Relaxed structures: Ca2Co3Ag

In Ca2Co3Ag, every Ag atom was replaced by Cd or Au. Each began in the structure of Ca2Co3Ag, and the atoms and the lattice relaxed within its symmetry.

Ca2Co3Ag (R-3m), spin-polarized, relaxed in PBEsol (VASP):
{"group": "R-3m", "cell": {"a": 5.0, "c": 13.541}, "sites": [["Ag", "3a", 0, 0, 0], ["Ca", "6c", 0, 0, 0.3822], ["Co", "9d", 0, 0.5, 0.5]]}

Ca2Co3Ag (R-3m), spin-polarized, relaxed in LDA (our DFT code):
{"group": "R-3m", "cell": {"a": 4.92, "c": 13.292}, "sites": [["Ag", "3a", 0, 0, 0], ["Ca", "6c", 0, 0, 0.3824], ["Co", "9d", 0, 0.5, 0.5]]}

Ca2Co3Ag (R-3m), spin-polarized, relaxed in r2SCAN+rVV10 (our DFT code):
{"group": "R-3m", "cell": {"a": 5.037, "c": 13.989}, "sites": [["Ag", "3a", 0, 0, 0], ["Ca", "6c", 0, 0, 0.3818], ["Co", "9d", 0, 0.5, 0.5]]}

Ca2Co3Ag (R-3m), spin-polarized, relaxed in HSEsol (our DFT code) (doubtful):
{"group": "R-3m", "cell": {"a": 5.1, "c": 14.384}, "sites": [["Ag", "3a", 0, 0, 0], ["Ca", "6c", 0, 0, 0.3809], ["Co", "9d", 0, 0.5, 0.5]]}

Ca2Co3Cd (R-3m), spin-polarized, relaxed in LDA (our DFT code):
{"group": "R-3m", "cell": {"a": 5.018, "c": 13.205}, "sites": [["Ca", "6c", 0, 0, 0.3839], ["Cd", "3a", 0, 0, 0], ["Co", "9d", 0, 0.5, 0.5]]}

Ca2Co3Cd (R-3m), spin-polarized, relaxed in r2SCAN+rVV10 (our DFT code):
{"group": "R-3m", "cell": {"a": 5.14, "c": 13.927}, "sites": [["Ca", "6c", 0, 0, 0.3848], ["Cd", "3a", 0, 0, 0], ["Co", "9d", 0, 0.5, 0.5]]}

Ca2Co3Cd (R-3m), spin-polarized, relaxed in HSEsol (our DFT code) (doubtful):
{"group": "R-3m", "cell": {"a": 5.257, "c": 14.241}, "sites": [["Ca", "6c", 0, 0, 0.3807], ["Cd", "3a", 0, 0, 0], ["Co", "9d", 0, 0.5, 0.5]]}

Ca2Co3Au (R-3m), spin-polarized, relaxed in LDA (our DFT code):
{"group": "R-3m", "cell": {"a": 4.938, "c": 13.166}, "sites": [["Au", "3a", 0, 0, 0], ["Ca", "6c", 0, 0, 0.3809], ["Co", "9d", 0, 0.5, 0.5]]}

Ca2Co3Au (R-3m), spin-polarized, relaxed in r2SCAN+rVV10 (our DFT code):
{"group": "R-3m", "cell": {"a": 5.033, "c": 13.84}, "sites": [["Au", "3a", 0, 0, 0], ["Ca", "6c", 0, 0, 0.3803], ["Co", "9d", 0, 0.5, 0.5]]}

Ca2Co3Au (R-3m), spin-polarized, relaxed in HSEsol (our DFT code):
{"group": "R-3m", "cell": {"a": 5.09, "c": 14.14}, "sites": [["Au", "3a", 0, 0, 0], ["Ca", "6c", 0, 0, 0.3787], ["Co", "9d", 0, 0.5, 0.5]]}
